Relaxed structures: amorphous Ge43Si6Te27Se24

A learned potential made each cell by melting and quenching, and DFT then relaxed it at 0 K.

A cell of the glass, with its volume free (43 Ge, 24 Se, 6 Si and 27 Te atoms), relaxed in r2SCAN+rVV10:
100
Lattice="14.1759 0 0 0 14.1759 0 0 0 14.1759" pbc="T T T"
Se 11.325 7.534 0.028
Ge 2.481 8.969 0.26
Si 5.186 2.667 0.501
Ge 6.926 10.099 0.475
Se 0.534 7.217 0.683
Te 4.577 7.179 0.664
Ge 10.34 11.204 0.651
Ge 0.474 0.298 0.859
Se 1.18 12.063 1.035
Se 4.818 0.452 1.092
Se 11.432 13.316 1.134
Ge 1.83 3.751 1.823
Te 12.242 3.512 1.87
Ge 12.664 7.68 1.999
Se 4.413 3.8 2.39
Te 8.378 4.441 2.74
Te 9.321 7.731 2.711
Si 9.414 10.286 2.733
Se 12.907 9.971 2.765
Se 7.39 11.303 2.864
Se 8.789 0.586 2.982
Si 1.979 11.638 3.115
Te 1.48 1.44 3.33
Ge 6.923 2.174 3.447
Ge 12.922 5.543 3.376
Se 2.372 9.381 3.361
Ge 4.273 1.389 3.486
Se 4.071 12.449 3.575
Ge 6.344 8.968 3.75
Ge 10.504 3.003 3.905
Te 1.418 5.587 3.922
Ge 11.161 10.579 4.325
Ge 4.336 10.247 4.585
Te 5.128 6.402 4.781
Se 0.509 12.266 4.785
Ge 7.503 5.325 5.043
Si 8.961 14.164 5.161
Ge 2.476 3.449 5.428
Ge 9.319 7.258 5.367
Te 11.424 5.167 5.483
Ge 10.858 12.739 5.458
Te 12.393 0.585 5.68
Se 6.99 13.273 5.961
Te 6.945 2.98 6.078
Ge 11.209 8.813 6.088
Te 13.747 8.085 6.212
Te 7.465 9.332 6.254
Ge 0.882 10.46 6.331
Ge 9.999 1.914 6.353
Ge 3.328 10.502 6.826
Te 0.217 2.973 6.87
Te 3.521 0.449 7.013
Ge 5.97 7.262 7.28
Se 3.537 4.558 7.681
Ge 10.276 12.124 7.812
Te 3.654 8.276 8.142
Ge 1.029 0.645 8.241
Se 13.987 11.389 8.233
Ge 7.904 12.859 8.168
Ge 4.101 12.338 8.364
Te 10.581 9.596 8.565
Se 8.519 1.027 8.671
Si 1.555 4.105 8.702
Ge 4.39 2.31 8.918
Se 9.303 6.15 9.091
Ge 13.347 9.216 9.21
Se 0.675 6.037 9.393
Se 11.681 13.232 9.416
Ge 7.192 7.401 9.72
Ge 6.229 11.922 9.83
Te 11.542 2.95 9.881
Si 10.306 0.739 10.068
Se 2.007 2.266 10.054
Te 2.284 12.271 10.322
Ge 8.905 3.976 10.371
Te 5.9 0.15 11.007
Ge 12.983 5.634 11.019
Te 5.899 5.375 11.051
Ge 4.338 9.845 11.063
Ge 10.377 7.065 11.286
Ge 8.666 11.036 11.422
Te 2.226 8.103 11.769
Te 13.5 10.207 12.01
Te 13.714 0.268 12.074
Se 9.593 0.505 12.203
Te 8.132 8.493 12.205
Ge 3.849 13.281 12.192
Ge 4.834 7.588 12.267
Ge 11.022 10.937 12.442
Se 9.706 4.945 12.544
Ge 12.165 2.575 12.652
Te 0.094 4.182 12.761
Ge 13.348 7.562 12.807
Te 3.57 3.063 12.854
Ge 11.523 13.322 12.901
Ge 7.375 5.354 13.525
Te 4.543 11.088 13.627
Se 8.192 12.033 13.711
Ge 2.754 0.686 13.824
Se 7.323 2.856 14.019

A cell of the glass, with its volume free (43 Ge, 24 Se, 6 Si and 27 Te atoms), relaxed in r2SCAN+rVV10:
100
Lattice="14.2613 0 0 0 14.2613 0 0 0 14.2613" pbc="T T T"
Te 8.387 2.488 0.082
Se 7.161 10.748 0.086
Te 12.53 7.588 0.498
Se 3.68 4.655 0.736
Ge 7.842 0.001 0.972
Ge 4.289 8.239 1.071
Se 2.101 9.288 1.293
Si 1.504 4.23 1.359
Se 6.771 5.421 1.563
Se 9.164 7.872 1.646
Si 12.095 13.676 1.552
Se 13.472 11.841 1.763
Ge 5.589 10.301 1.881
Te 1.724 1.828 2.04
Te 3.891 12.294 2.203
Se 6.453 1.188 2.59
Ge 13.506 1.181 2.597
Ge 9.555 10.217 2.617
Si 4.767 5.277 2.66
Se 0.834 5.906 2.687
Te 9.979 13.686 2.898
Si 7.837 6.694 3.115
Te 11.982 3.193 3.288
Se 4.093 7.296 3.594
Ge 7.21 10.189 3.787
Ge 5.405 13.707 3.784
Se 11.273 9.026 4.105
Ge 13.343 11.994 4.149
Se 4.982 3.726 4.275
Te 9.711 5.624 4.44
Ge 13.615 5.064 4.52
Ge 6.302 7.926 4.522
Te 1.066 10.453 4.891
Te 14.004 0.1 4.969
Ge 6.639 12.121 5.265
Te 3.648 0.601 5.373
Te 9.022 1.807 5.604
Ge 11.62 10.877 5.553
Ge 11.83 2.091 5.896
Te 0.886 3.358 5.937
Te 4.559 10.819 6.142
Ge 11.598 7.039 6.222
Ge 4.5 4.987 6.292
Ge 2.362 12.499 6.499
Ge 8.773 4.317 6.633
Se 6.164 6.749 6.629
Se 8.383 9.02 6.619
Ge 2.077 5.642 6.689
Ge 13.599 10.152 6.93
Ge 9.631 11.019 7.102
Ge 7.864 12.732 7.385
Te 11.568 4.515 7.49
Ge 5.1 0.565 7.688
Te 13.955 7.702 7.697
Si 10.029 8.017 7.886
Ge 9.126 0.579 8.02
Te 5.793 3.232 7.954
Se 11.488 13.907 8.047
Ge 3.828 11.72 8.825
Se 3.435 9.123 8.935
Se 10.791 9.968 8.93
Te 0.325 11.565 8.902
Te 2.769 0.585 9.066
Ge 9.456 4.403 9.265
Ge 6.434 11.81 9.261
Te 2.331 5.355 9.368
Se 9.162 6.775 9.604
Ge 1.079 9.072 9.706
Te 13.587 2.6 9.919
Ge 4.466 4.003 10.112
Te 6.992 9.355 10.088
Ge 11.895 0.507 10.239
Ge 7.718 1.278 10.277
Ge 3.312 2.09 11.107
Se 12.442 6.673 11.144
Ge 4.63 9.359 11.06
Ge 11.366 3.852 11.265
Te 7.727 13.004 11.299
Se 10.015 1.527 11.418
Se 6.19 4.691 11.635
Ge 1.011 2.445 11.968
Te 12.853 10.764 11.96
Te 3.735 11.629 12.038
Ge 12.86 13.355 12.124
Ge 1.478 8.594 12.201
Ge 6.639 2.357 12.358
Te 3.765 7.342 12.38
Se 9.75 9.124 12.522
Ge 14.206 6.742 12.84
Si 10.91 7.168 12.806
Te 0.803 0.057 13.105
Se 4.478 1.375 13.051
Se 9.297 5.655 13.081
Ge 0.338 4.319 13.507
Ge 7.854 7.783 13.632
Ge 1.517 10.694 13.622
Ge 6.049 12.83 13.604
Se 11.102 13.635 13.778
Te 12.157 3.579 13.859
Ge 11.432 10.262 14.245

A cell of the glass, with its volume free (43 Ge, 24 Se, 6 Si and 27 Te atoms), relaxed in r2SCAN+rVV10:
100
Lattice="14.2544 0 0 0 14.2544 0 0 0 14.2544" pbc="T T T"
Si 11.548 4.694 0.021
Se 0.763 0.486 0.329
Ge 6.602 0.718 0.774
Te 8.978 11.736 0.774
Ge 13.067 8.475 1.026
Ge 3.605 11.396 1.124
Te 5.894 5.198 1.224
Te 9.129 8.009 1.261
Se 10.43 0.978 1.368
Se 1.322 5.154 1.423
Te 1.522 9.214 1.374
Se 3.589 2.276 1.709
Se 5.324 8.696 1.662
Ge 8.459 5.545 1.782
Ge 12.392 12.163 1.95
Ge 5.947 2.733 2.064
Si 13.743 6.344 2.131
Se 11.965 4.868 2.269
Te 5.826 13.037 2.361
Ge 0.142 13.691 2.393
Ge 10.219 13.202 2.773
Ge 3.405 7.924 2.901
Se 12.366 9.916 3.043
Ge 7.328 9.191 3.088
Se 13.777 1.467 3.552
Ge 2.404 5.627 3.561
Te 2.14 12.585 3.654
Ge 4.117 0.285 3.874
Ge 0.586 9.715 3.943
Ge 6.95 3.086 4.312
Ge 8.58 5.043 4.258
Te 0.155 6.814 4.562
Ge 2.643 3.26 4.87
Te 6.901 7.097 4.894
Se 8.2 1.126 4.977
Te 3.509 9.298 5.08
Te 8.91 11.028 5.301
Ge 6.144 10.832 5.36
Si 13.463 0.596 5.625
Te 10.963 7.713 5.65
Te 12.368 12.56 5.588
Se 5.088 13.115 5.912
Ge 10.503 5.025 6.082
Te 5.133 3.721 6.159
Se 11.929 2.076 6.428
Si 6.862 0.171 6.552
Ge 2.652 7.155 6.607
Ge 8.618 7.927 6.831
Se 1.074 0.344 6.899
Te 1.272 4.112 6.955
Ge 0.66 12.146 6.983
Si 5.653 1.76 7.756
Se 8.714 5.605 7.805
Ge 9.224 11.579 7.814
Se 1.529 9.044 7.864
Ge 12.579 8.006 7.967
Te 5.514 10.327 8.002
Ge 11.463 12.768 8.225
Se 12.583 5.553 8.318
Se 8.05 13.642 8.325
Ge 2.995 11.09 8.388
Ge 11.746 1.052 8.57
Te 4.461 6.478 8.604
Ge 3.188 3.929 8.826
Se 3.958 0.675 8.858
Ge 8.392 9.431 8.905
Se 13.451 11.837 9.255
Se 6.7 2.701 9.544
Te 14.016 1.565 9.869
Te 10.277 2.738 9.927
Te 10.7 8.615 9.944
Ge 10.056 5.919 10.013
Ge 0.636 8.049 9.958
Ge 6.386 8.421 10.238
Ge 13.457 5.635 10.62
Ge 2.792 6.952 10.596
Si 5.291 1.252 10.69
Ge 2.929 10.739 10.927
Ge 12.529 3.347 11.097
Te 1.694 4.557 11.077
Te 10.234 12.758 11.133
Te 7.614 6.145 11.29
Te 2.198 13.27 11.384
Ge 13.545 13.356 11.415
Se 0.825 9.752 11.627
Se 6.177 13.631 11.609
Ge 8.535 0.502 11.692
Se 4.336 2.586 12.247
Te 6.93 10.131 12.356
Te 3.894 7.509 12.911
Te 12.327 6.793 13.003
Ge 4.301 10.198 12.972
Ge 10.489 10.685 12.958
Se 12.626 2.862 13.433
Ge 6.918 7.577 13.519
Te 13.01 11.388 13.756
Ge 4.366 0.96 14.032
Ge 2.659 13.382 13.99
Ge 8.826 0.036 14.155
Se 9.313 4.205 14.21

A cell of the glass, with its volume free (43 Ge, 24 Se, 6 Si and 27 Te atoms), relaxed in r2SCAN+rVV10:
100
Lattice="14.3905 0 0 0 14.3905 0 0 0 14.3905" pbc="T T T"
Ge 2.954 2.201 0.147
Te 12.017 3.974 0.136
Ge 0.778 3.569 0.175
Ge 5.217 3.137 0.269
Si 13.406 9.649 0.444
Se 1.997 5.798 0.57
Ge 7.916 11.489 0.642
Se 6.785 1.395 0.728
Te 8.901 5.58 0.723
Ge 7.094 7.543 0.869
Se 1.236 9.979 0.927
Te 12.383 7.424 1.078
Ge 11.029 1.868 1.164
Ge 5.69 12.55 1.441
Ge 0.547 13.932 1.372
Se 12.436 11.331 1.618
Se 9.205 13.313 1.66
Se 4.569 10.47 2.239
Si 0.25 11.657 2.173
Te 5.238 4.796 2.274
Te 2.548 0.9 2.424
Te 8.391 9.528 2.466
Te 12.814 0.576 2.629
Ge 7.795 4.452 2.748
Ge 0.586 6.597 2.884
Ge 9.657 2.747 3.119
Se 0.346 4.119 3.324
Si 6.238 10.254 3.752
Ge 4.592 13.599 3.785
Se 11.119 4.632 3.893
Te 5.962 1.546 3.984
Te 2.975 6.679 4.317
Se 0.965 11.73 4.265
Se 7.069 12.312 4.422
Se 7.772 5.987 4.611
Ge 12.934 3.056 4.759
Te 11.198 11.764 4.836
Ge 2.55 4.027 4.882
Te 9.98 1.012 5.04
Te 13.488 7.87 5.339
Se 5.297 9.017 5.412
Ge 9.566 5.015 5.827
Ge 13.609 11.131 6.039
Te 3.147 0.199 6.283
Ge 6.434 2.124 6.463
Ge 1.551 7.355 6.599
Te 8.819 9.182 6.562
Ge 8.876 2.711 6.675
Te 5.131 4.397 6.841
Ge 6.619 12.29 6.842
Ge 13.075 4.452 6.951
Si 10.171 11.345 7.033
Te 13.877 13.824 6.978
Se 2.076 10.542 7.343
Ge 5.453 0.023 7.442
Te 1.285 4.515 7.357
Ge 10.119 6.922 7.485
Ge 6.324 9.801 7.483
Ge 12.647 6.886 7.595
Se 8.742 13.006 7.708
Ge 1.827 13.026 8.177
Se 12.417 2.84 8.652
Se 11.539 10.82 8.76
Ge 9.999 2.731 8.903
Ge 4.032 3.722 9.217
Ge 6.305 7.705 9.156
Ge 12.71 12.948 9.195
Si 1.085 10.073 9.317
Te 3.883 6.502 9.475
Te 14.24 7.857 9.543
Se 6.434 2.381 9.691
Te 8.787 6.445 9.692
Ge 5.234 0.274 9.941
Se 9.793 0.704 10.182
Se 0.151 11.896 10.391
Te 2.744 0.77 10.618
Ge 12.15 0.487 10.816
Ge 9.635 4.132 10.91
Se 2.669 9.921 10.986
Te 7.543 11.33 11.037
Se 11.784 6.132 11.481
Ge 2.894 7.656 11.634
Ge 6.386 8.783 11.559
Ge 7.467 3.114 11.767
Ge 12.245 3.7 11.827
Te 0.835 4.005 11.763
Ge 6.401 13.57 11.878
Se 13.039 9.62 12.581
Se 5.643 4.366 12.665
Ge 1.095 6.38 12.788
Te 11.496 13.098 12.753
Te 8.513 8.099 12.945
Ge 7.829 0.977 13.008
Ge 13.177 7.272 12.97
Ge 9.424 10.771 13.031
Si 2.81 0.286 13.103
Te 4.397 12.58 13.34
Te 4.669 8.201 13.441
Se 0.602 14.065 13.359
Ge 9.895 0.154 14.145

A cell of the glass, with its volume free (43 Ge, 24 Se, 6 Si and 27 Te atoms), relaxed in r2SCAN+rVV10:
100
Lattice="14.2076 0 0 0 14.2076 0 0 0 14.2076" pbc="T T T"
Te 1.496 12.308 0.384
Ge 8.03 2.933 0.471
Se 0.923 1.846 0.558
Ge 1.409 5.916 0.678
Se 12.363 13.418 0.707
Te 4.144 3.398 0.752
Se 0.39 8.142 0.792
Ge 5.87 9.012 1.017
Ge 3.293 9.539 1.053
Ge 11.98 4.403 1.278
Ge 9.844 8.376 1.413
Se 3.635 6.964 1.514
Ge 6.056 1.904 1.845
Ge 10.238 14.179 1.813
Se 9.329 4.617 1.863
Te 4.682 13.871 2.311
Te 9.795 10.88 2.74
Ge 7.296 12.256 2.792
Se 6.928 8.24 3.057
Te 11.691 6.981 3.233
Te 11.728 1.792 3.261
Te 13.875 10.304 3.262
Si 3.301 7.528 3.735
Se 0.584 13.818 3.876
Se 5.965 3.058 3.992
Ge 9.844 3.372 3.992
Si 6.272 10.21 4.047
Te 2.035 3.258 4.136
Te 3.652 10.042 4.1
Se 1.178 6.973 4.327
Ge 12.426 8.881 4.873
Ge 7.903 1.993 5.031
Si 13.817 12.112 4.964
Se 4.494 6.164 5.106
Te 7.884 13.648 5.135
Ge 10.509 5.513 5.209
Ge 10.593 10.488 5.168
Ge 3.983 1.721 5.379
Si 2.368 5.374 5.473
Se 8.41 6.496 5.645
Ge 2.433 13.411 5.597
Ge 14.042 2.009 5.686
Se 11.69 12.587 5.691
Ge 6.477 10.065 6.483
Se 0.992 11.49 6.717
Ge 12.288 5.821 7.089
Se 1.616 1.069 7.154
Te 13.339 8.223 7.173
Te 5.054 12.133 7.176
Ge 14.007 3.991 7.276
Te 9.046 10.194 7.345
Ge 7.291 2.292 7.46
Te 4.826 3.175 7.568
Ge 9.599 7.478 7.563
Se 1.864 5.228 7.676
Te 11.699 1.027 7.93
Te 5.543 8.221 8.114
Se 8.802 3.789 8.485
Ge 0.038 13.151 8.501
Se 7.661 0.246 8.684
Ge 10.636 12.705 8.68
Ge 3.594 0.886 9.116
Ge 7.779 7.354 9.268
Ge 3.953 10.779 9.3
Se 12.639 11.331 9.452
Ge 13.148 3.736 9.618
Te 11.532 5.812 9.583
Ge 7.393 4.977 10.033
Ge 5.783 0.159 10.205
Te 2.24 12.799 10.29
Ge 11.715 1.84 10.432
Te 3.925 6.402 10.629
Se 5.924 11.891 10.563
Se 8.818 8.6 10.991
Ge 3.225 2.494 11.056
Ge 5.176 4.189 11.149
Te 0.245 7.99 11.157
Ge 9.162 1.223 11.396
Te 9.816 12.793 11.382
Se 13.588 0.399 11.522
Te 0.923 3.81 11.486
Ge 12.494 12.178 11.853
Se 8.794 4.729 11.981
Ge 1.206 11.027 12.235
Ge 1.861 6.219 12.257
Te 3.59 9.601 12.414
Te 6.539 0.866 12.66
Ge 9.089 7.093 12.94
Ge 5.149 11.681 12.859
Se 12.179 5.821 13.262
Si 13.079 7.884 13.331
Ge 2.985 1.538 13.394
Ge 6.324 4.333 13.421
Se 11.734 2.71 13.536
Te 6.377 7.06 13.463
Si 13.273 0.958 13.779
Te 11.449 9.729 13.757
Ge 9.726 1.289 13.886
Te 7.353 10.892 14.042
Ge 3.774 13.453 14.087

A cell of the glass, with its volume free (43 Ge, 24 Se, 6 Si and 27 Te atoms), relaxed in r2SCAN+rVV10:
100
Lattice="14.28 0 0 0 14.28 0 0 0 14.28" pbc="T T T"
Se 11.823 3.583 0.043
Se 4.728 3.214 0.235
Ge 0.298 0.687 0.266
Ge 9.058 5.958 0.433
Se 4.824 9.632 0.627
Ge 11.987 6.024 0.922
Te 0.971 5.192 1.094
Te 1.265 11.275 1.133
Ge 3.454 7.888 1.408
Te 11.902 9.521 1.418
Te 7.213 12.19 1.374
Te 3.83 0.307 1.58
Ge 6.548 0.404 1.608
Se 9.977 1.176 1.74
Se 8.088 7.809 1.722
Ge 10.956 13.135 1.828
Se 8.127 4.202 1.859
Ge 0.498 0.126 2.734
Te 4.693 5.946 2.839
Si 7.254 6.029 2.847
Ge 1.858 9.34 2.872
Se 11.958 5.063 3.16
Ge 13.663 8.943 3.218
Ge 2.592 13.217 3.543
Se 12.786 13.417 3.56
Se 6.781 1.428 3.726
Si 9.042 1.092 3.763
Se 0.464 2.37 3.87
Te 5.347 10.374 4.17
Ge 12.859 6.89 4.34
Te 9.451 10.527 4.305
Ge 4.18 7.915 4.888
Ge 2.693 10.921 4.901
Ge 9.244 13.168 4.933
Se 3.645 0.651 5.006
Se 7.873 5.752 5.003
Se 0.881 6.36 5.141
Se 9.861 2.618 5.188
Ge 12.658 1.506 5.348
Te 13.661 10.475 5.358
Si 1.775 1.665 5.655
Ge 7.381 9.715 5.848
Ge 6.453 7.4 5.967
Se 7.193 13.537 6.184
Te 11.429 7.291 6.448
Ge 11.198 10.037 6.597
Se 12.855 3.803 6.723
Se 2.476 3.519 6.804
Si 0.578 4.822 6.872
Se 10.653 13.232 6.926
Te 0.312 0.115 7.051
Ge 0.398 8.238 7.105
Te 6.181 3.048 7.171
Ge 8.679 1.914 7.434
Te 3.103 9.074 7.394
Si 8.561 12.744 7.813
Se 6.579 7.097 8.296
Te 7.852 10.419 8.322
Te 3.919 13.976 8.595
Ge 4.139 6.827 8.681
Ge 14.203 2.239 8.779
Te 9.457 4.29 8.809
Se 0.835 5.972 8.829
Se 13.435 10.124 9.026
Ge 2.607 11.67 9.228
Ge 12.583 6.139 9.43
Ge 5.918 2.729 9.694
Te 10.002 7.903 9.716
Se 12.142 1.382 9.825
Te 8.461 14.07 9.947
Ge 12.725 12.451 9.987
Ge 5.847 0.315 10.177
Ge 11.725 3.737 10.212
Si 11.927 9.293 10.514
Te 3.686 3.827 10.563
Te 4.725 10.892 10.657
Ge 1.721 1.829 10.818
Ge 7.658 4.119 10.778
Ge 4.513 8.266 10.752
Te 0.853 12.342 11.446
Se 11.137 11.164 11.513
Se 0.418 3.728 11.812
Te 12.926 7.452 12.03
Te 2.097 8.062 12.027
Te 6.829 8.225 12.029
Ge 10.66 4.444 12.314
Ge 10.164 7.066 12.312
Te 8.799 2.445 12.526
Ge 5.765 14.002 12.532
Ge 1.936 0.14 12.711
Ge 7.17 5.759 12.671
Ge 4.717 4.932 12.879
Te 7.97 12.634 12.971
Ge 3.138 10.602 13.357
Ge 3.794 13.08 13.675
Ge 6.465 1.743 13.771
Ge 2.802 6.34 13.834
Ge 13.365 10.863 13.76
Te 12.403 13.636 13.842
Ge 14.214 3.157 14.03
